Relaxed structures from a DFT study of an O vacancy near the interface of amorphous ZrO2 on amorphous Al2O3

They can include metastable forms and reference structures, such as a clean host or a free molecule. Learned potentials proposed many of the starting structures, and made any amorphous part.

A reaction's end (Al52H2O157Zr40, charge +2), relaxed in HSE06:
251
Lattice="11 0 0 0 11 0 0 0 23.5601" pbc="T T T"
Al 3.275 7.128 0.104
O 0.694 4.503 0.159
Zr 0.009 6.548 0.169
Zr 4.609 2.228 0.437
Zr 1.102 9.457 0.396
O 9.601 3.073 0.53
O 7.107 7.268 0.458
O 2.29 0.141 0.597
O 3.726 5.405 0.571
Zr 8.118 1.787 0.826
O 10.091 8.27 1.061
Zr 8.045 8.89 1.06
Zr 4.472 9.972 1.06
O 1.644 7.552 1.287
O 4.364 7.752 1.447
O 8.559 10.935 1.438
O 7.404 5.002 1.582
O 0.846 1.934 1.685
O 6.306 9.784 1.749
Zr 5.322 5.757 1.908
O 4.351 1.049 2.002
O 4.983 3.646 2.018
O 10.205 5.842 2.115
Zr 10.996 3.797 2.165
O 0.745 9.804 2.391
O 6.971 1.62 2.63
O 3.312 9.846 2.709
Zr 2.067 0.57 2.768
O 1.599 4.308 3.092
Zr 10.648 8.046 3.065
O 8.499 8.928 3.116
Zr 2.972 7.908 3.252
Zr 8.288 5.342 3.367
O 3.928 6.12 3.391
O 6.664 6.695 3.386
Zr 7.432 10.759 3.385
Zr 5.17 2.371 3.601
O 9.473 3.584 3.559
O 1.252 7.064 3.925
O 3.298 1.554 4.128
O 6.96 3.947 4.225
O 9.015 0.696 4.261
O 9.396 6.946 4.396
O 0.969 0.716 4.469
O 6.103 9.61 4.491
Zr 2.669 4.956 4.598
O 4.417 3.896 4.715
Zr 7.478 7.937 4.887
Zr 8.347 2.504 5.015
O 10.924 8.951 4.965
O 3.483 8.391 5.144
O 6.426 1.529 5.221
Zr 10.407 10.81 5.529
O 1.814 3.377 5.653
O 7.522 6.005 5.747
O 8.537 9.578 5.693
Zr 2.319 1.394 5.96
Zr 5.852 4.741 5.995
Zr 10.93 7.136 6.054
Zr 4.795 9.467 6.13
O 1.625 5.902 6.157
O 10.039 1.95 6.277
O 10.23 5.161 6.291
O 4.123 0.424 6.365
O 4.19 5.909 6.452
O 7.732 3.489 6.699
O 6.508 8.344 6.683
O 1.275 10.861 6.784
O 4.896 3.292 7.225
Zr 0.761 4.114 7.209
Zr 5.779 1.454 7.382
O 1.132 8.086 7.444
Zr 8.529 5.243 7.516
O 7.804 0.831 7.622
Zr 2.905 6.885 7.62
Zr 7.83 9.746 7.561
O 9.928 10.47 7.606
O 9.461 7.268 7.675
O 1.628 2.317 7.929
O 5.831 10.391 7.934
O 6.451 5.327 8.004
O 3.794 8.722 7.955
Zr 9.589 1.615 8.244
O 10.055 3.713 8.416
Zr 0.745 9.864 8.443
O 1.567 5.461 8.543
O 4.092 1.044 9.034
Zr 5.144 4.256 9.06
O 6.224 2.429 9.19
H 6.117 7.796 9.264
O 4.065 6.087 9.437
O 0.039 0.744 9.527
O 8.654 5.559 9.544
O 8.35 9.187 9.455
Zr 4.295 10.062 9.466
Zr 2.248 1.79 9.816
O 3.243 3.645 9.803
O 2.218 10.428 9.774
Zr 9.513 7.404 9.874
O 5.795 8.3 10.021
O 8.99 2.167 10.128
O 0.074 8.724 10.068
O 2.28 7.39 10.429
Zr 2.109 5.287 10.464
O 0.852 3.67 10.636
Zr 9.655 4.05 10.599
O 5.839 10.793 10.733
Zr 5.555 1.77 10.95
O 5.628 4.065 11.05
O 10.707 6.05 11.069
Zr 4.285 7.25 11.136
Zr 7.41 9.613 11.227
O 3.741 9.133 11.392
Zr 10.216 0.883 11.458
O 3.682 1.583 11.488
O 8.393 7.737 11.533
Zr 1.541 8.996 11.6
O 1.291 1.432 11.774
O 8.273 0.272 11.899
O 8.366 4.489 12.13
O 3.278 5.872 12.235
O 10.199 2.736 12.272
H 6.119 6.727 12.32
O 10.925 10.107 12.308
Al 0.897 3.173 12.387
Al 6.717 4.032 12.371
O 6.669 2.253 12.607
Al 10.823 6.285 12.85
Al 2.741 1.241 12.956
O 1.16 7.481 13.029
Al 7.577 7.26 13.113
O 7.057 9.046 13.144
O 0.727 4.797 13.195
O 2.1 10.455 13.36
Al 8.06 1.392 13.475
O 2.209 2.896 13.569
O 9.17 6.336 13.688
O 9.772 0.769 13.843
Al 2.764 6.576 13.84
O 4.202 0.666 13.909
O 6.698 4.741 13.979
O 3.577 8.188 14.096
Al 0.277 10.687 14.059
Al 8.496 4.63 14.179
O 8.612 2.864 14.441
Al 3.531 9.994 14.401
O 6.977 0.472 14.594
O 4.409 5.929 14.689
Al 6.893 9.681 14.78
Al 1.515 4.06 14.857
O 6.801 7.342 14.909
Al 5.424 1.237 15.011
O 0.822 1.19 15.061
Al 10.18 2.135 15.065
Al 4.936 7.588 15.19
Al 5.477 4.698 15.252
O 1.957 5.8 15.268
O 5.197 9.55 15.359
O 10.792 9.656 15.406
O 5.262 2.949 15.466
O 10.788 3.861 15.454
O 8.216 9.217 15.842
O 2.95 10.676 15.946
O 8.414 5.241 15.982
Al 8.203 7.355 16.118
Al 2.133 1.273 16.24
O 2.333 3.135 16.19
O 9.972 7.1 16.4
O 9.611 1.244 16.491
Al 9.323 10.445 16.546
Al 10.207 5.192 16.625
Al 0.049 8.475 16.697
O 5.177 0.881 16.802
O 4.41 7.528 16.866
Al 2.167 6.208 17.013
O 5.854 4.866 17.061
Al 4.324 10.274 17.103
Al 5.479 2.587 17.247
O 1.62 7.904 17.342
O 7.226 2.837 17.539
Al 7.647 4.645 17.521
O 0.659 5.483 17.567
O 7.37 7.205 17.702
O 8.008 0.009 17.824
Al 8.517 1.682 17.767
O 10.342 9.722 17.822
O 2.487 1.486 17.939
Al 2.522 3.34 17.973
O 3.176 5.178 18.041
Al 5.662 7.747 18.044
O 9.525 4.333 18.091
O 5.613 9.518 18.17
O 3.03 10.054 18.405
O 4.385 3.152 18.55
Al 4.878 5.03 18.625
Al 2.15 8.645 18.877
Al 7.008 10.211 18.983
O 1.145 3.527 19.136
O 9.108 2.061 19.347
Al 0.126 5.036 19.257
O 7.589 5.108 19.255
O 5.316 6.637 19.352
Al 10.685 10.37 19.438
Al 2.661 0.48 19.473
Al 8.009 6.919 19.48
O 9.744 6.797 19.671
O 0.845 0.621 19.766
Al 8.784 3.833 19.792
O 7.673 8.794 19.753
O 0.673 8.966 19.821
O 1.129 6.221 20.179
O 3.031 7.915 20.189
O 6.679 0.433 20.283
Al 0.978 2.302 20.406
O 5.281 4.456 20.413
O 2.735 2.001 20.456
Al 3.942 3.228 20.605
Al 0.01 7.533 20.603
O 9.419 10.78 20.569
Al 8.241 1.29 20.738
O 10.236 4.217 20.745
O 3.72 10.625 20.78
Al 2.678 6.307 21.041
O 7.801 3.044 21.069
Al 5.684 6.074 21.176
O 7.257 6.913 21.2
O 2.95 4.521 21.378
Al 3.94 8.868 21.41
Al 5.249 0.269 21.458
Al 7.225 8.642 21.464
O 5.035 2.233 21.61
O 5.647 9.353 21.69
Al 6.351 3.444 21.875
O 4.299 6.946 21.952
O 0.427 2.401 22.112
O 0.041 8.04 22.307
Al 9.504 10.624 22.324
O 8.448 1.012 22.503
Al 10.319 3.84 22.568
O 6.329 5.052 22.593
O 8.383 9.296 22.612
O 1.927 6.345 22.689
O 9.387 5.481 22.955
Al 2.463 4.54 23.144
O 3.101 8.921 23.073
O 0.036 10.935 23.084
O 5.06 0.338 23.232
Al 1.242 1.528 23.512
O 6.554 2.678 23.528
O 2.74 2.767 23.461
Al 7.708 5.703 23.496

A reaction's end (Al52H2O157Zr40, charge +2), relaxed in HSE06:
251
Lattice="11 0 0 0 11 0 0 0 23.5601" pbc="T T T"
Al 3.265 7.133 0.11
O 0.695 4.507 0.155
Zr 0.006 6.55 0.167
Zr 4.61 2.229 0.437
O 7.111 7.278 0.439
Zr 1.098 9.46 0.393
O 9.604 3.077 0.527
O 2.288 0.141 0.595
O 3.718 5.409 0.568
Zr 8.122 1.789 0.833
O 10.086 8.272 1.056
Zr 8.042 8.898 1.061
Zr 4.463 9.975 1.064
O 1.642 7.553 1.28
O 4.359 7.755 1.448
O 8.558 10.936 1.432
O 7.4 5.009 1.583
O 0.845 1.94 1.681
O 6.299 9.789 1.747
Zr 5.314 5.753 1.906
O 4.349 1.047 1.999
O 4.977 3.643 2.012
O 10.206 5.846 2.109
Zr 10.992 3.803 2.164
O 0.735 9.808 2.382
O 6.966 1.62 2.625
O 3.303 9.844 2.713
Zr 2.05 0.568 2.769
O 1.596 4.314 3.084
Zr 10.641 8.048 3.059
O 8.486 8.933 3.116
Zr 2.971 7.909 3.264
Zr 8.277 5.341 3.379
O 3.921 6.117 3.388
O 6.647 6.696 3.375
Zr 7.407 10.759 3.391
Zr 5.162 2.359 3.598
O 9.466 3.585 3.557
O 1.245 7.075 3.92
O 3.295 1.529 4.13
O 6.945 3.938 4.215
O 9 0.689 4.256
O 9.39 6.947 4.384
O 0.949 0.717 4.458
O 6.077 9.608 4.488
Zr 2.67 4.949 4.6
O 4.404 3.878 4.702
Zr 7.462 7.939 4.875
Zr 8.335 2.497 5.006
O 10.906 8.949 4.957
O 6.417 1.514 5.207
O 3.462 8.383 5.168
Zr 10.384 10.804 5.529
O 1.801 3.362 5.635
O 7.528 5.988 5.71
O 8.516 9.568 5.702
Zr 2.308 1.38 5.955
Zr 5.838 4.747 5.968
Zr 10.916 7.131 6.041
O 1.598 5.891 6.138
Zr 4.785 9.454 6.153
O 10.025 1.937 6.278
O 10.209 5.163 6.286
O 4.11 0.414 6.388
O 4.163 5.9 6.395
O 7.736 3.471 6.693
O 6.491 8.328 6.658
O 1.243 10.853 6.759
O 4.901 3.301 7.21
Zr 0.74 4.092 7.184
Zr 5.771 1.453 7.393
O 1.113 8.078 7.427
Zr 8.515 5.232 7.511
O 7.781 0.797 7.626
Zr 2.889 6.885 7.591
Zr 7.81 9.695 7.581
O 9.904 10.452 7.604
O 9.432 7.27 7.692
O 1.64 2.307 7.919
O 5.826 10.37 7.946
O 6.452 5.336 7.953
O 3.796 8.704 7.995
Zr 9.548 1.6 8.241
O 10.05 3.696 8.408
Zr 0.731 9.864 8.426
O 1.553 5.418 8.516
O 4.143 1.086 9.042
Zr 5.169 4.281 9.031
O 6.248 2.469 9.168
O 4.016 6.065 9.331
O 10.991 0.73 9.52
O 8.652 5.534 9.548
O 8.341 9.171 9.498
Zr 4.325 10.093 9.49
O 2.22 10.511 9.666
Zr 2.238 1.768 9.802
O 3.29 3.633 9.823
Zr 9.479 7.392 9.869
O 8.964 2.179 10.128
O 0.029 8.733 10.056
O 2.223 7.393 10.303
O 5.75 8.427 10.317
Zr 2.127 5.26 10.42
O 0.876 3.636 10.611
Zr 9.683 4.03 10.581
O 5.84 10.897 10.752
Zr 5.512 1.838 10.918
Zr 4.194 7.353 10.93
O 5.709 4.136 11.033
O 10.729 6.046 11.05
Zr 7.296 9.554 11.202
O 3.545 9.21 11.373
Zr 10.174 0.848 11.45
O 3.652 1.576 11.481
O 8.339 7.658 11.583
Zr 1.481 8.979 11.587
O 1.276 1.385 11.762
O 8.26 0.251 11.905
H 6.2 6.725 12.005
O 8.442 4.515 12.165
O 3.34 5.959 12.168
O 10.212 2.718 12.255
O 10.898 10.082 12.332
Al 0.917 3.123 12.363
Al 6.798 4.005 12.352
O 6.669 2.254 12.591
H 5.777 6.462 12.585
Al 10.92 6.247 12.816
Al 2.732 1.2 12.941
O 1.211 7.469 13.006
O 0.812 4.769 13.147
O 7.157 9.067 13.21
Al 7.941 7.44 13.305
Al 8.065 1.381 13.444
O 2.074 10.461 13.399
O 2.214 2.846 13.567
O 9.336 6.352 13.739
Al 2.841 6.597 13.798
O 4.215 0.647 13.891
O 9.773 0.765 13.852
O 6.746 4.765 13.94
O 3.606 8.215 14.118
Al 0.277 10.693 14.068
Al 8.549 4.626 14.168
O 8.618 2.862 14.426
Al 3.524 10.003 14.406
O 6.982 0.517 14.606
O 4.509 5.978 14.61
Al 1.549 4.052 14.829
Al 6.92 9.757 14.816
O 6.913 7.306 14.893
Al 5.419 1.276 14.98
O 0.811 1.189 15.09
Al 10.181 2.137 15.058
Al 5.535 4.726 15.225
O 2.041 5.791 15.23
Al 4.98 7.627 15.192
O 5.273 2.983 15.436
O 10.801 3.883 15.409
O 5.241 9.542 15.377
O 10.794 9.653 15.413
O 8.231 9.233 15.865
O 8.444 5.235 15.978
O 2.972 10.691 15.952
Al 2.137 1.282 16.243
O 2.346 3.138 16.182
Al 8.225 7.379 16.19
O 9.983 7.115 16.439
O 9.615 1.258 16.497
Al 10.229 5.192 16.613
Al 9.352 10.46 16.559
Al 0.071 8.486 16.712
O 5.187 0.911 16.775
O 4.448 7.496 16.857
O 5.881 4.872 17.044
Al 2.202 6.212 16.986
Al 4.336 10.318 17.116
Al 5.494 2.618 17.221
O 1.647 7.908 17.334
O 7.241 2.843 17.522
Al 7.674 4.638 17.514
O 0.692 5.482 17.535
O 7.366 7.223 17.727
O 8.021 0.009 17.833
Al 8.519 1.683 17.772
O 10.368 9.739 17.831
O 2.508 1.494 17.938
Al 2.545 3.349 17.965
O 3.199 5.184 18.026
O 9.557 4.343 18.09
Al 5.659 7.763 18.064
O 5.616 9.537 18.175
O 3.038 10.064 18.405
O 4.407 3.163 18.534
Al 4.898 5.036 18.618
Al 2.163 8.65 18.877
Al 7.018 10.218 18.998
O 1.165 3.535 19.125
Al 0.148 5.04 19.236
O 7.606 5.109 19.243
O 9.108 2.074 19.348
O 5.32 6.641 19.357
Al 2.671 0.49 19.477
Al 8.013 6.921 19.496
Al 10.701 10.381 19.451
O 9.749 6.81 19.669
O 0.857 0.636 19.768
Al 8.803 3.845 19.797
O 7.673 8.798 19.765
O 0.688 8.973 19.823
O 1.142 6.233 20.157
O 3.046 7.922 20.185
O 6.686 0.445 20.286
Al 0.991 2.32 20.406
O 5.294 4.46 20.408
O 2.748 2.014 20.452
Al 3.956 3.238 20.61
Al 0.019 7.537 20.601
O 9.427 10.792 20.57
Al 8.248 1.302 20.744
O 10.261 4.224 20.738
O 3.726 10.633 20.781
Al 2.684 6.314 21.038
O 7.822 3.062 21.081
Al 5.682 6.074 21.186
O 7.258 6.908 21.201
O 2.958 4.529 21.374
Al 3.944 8.874 21.415
Al 5.254 0.274 21.462
Al 7.226 8.637 21.478
O 5.047 2.239 21.609
O 5.65 9.357 21.688
Al 6.364 3.445 21.884
O 4.3 6.951 21.954
O 0.432 2.406 22.109
O 0.041 8.044 22.303
Al 9.503 10.631 22.327
O 8.448 1.018 22.505
Al 10.321 3.843 22.567
O 6.326 5.053 22.6
O 8.386 9.302 22.611
O 1.924 6.349 22.68
O 9.386 5.481 22.948
Al 2.462 4.543 23.14
O 3.099 8.924 23.07
O 0.037 10.941 23.079
O 5.056 0.338 23.232
Al 1.243 1.531 23.511
O 6.557 2.677 23.532
O 2.742 2.769 23.453
Al 7.709 5.707 23.501
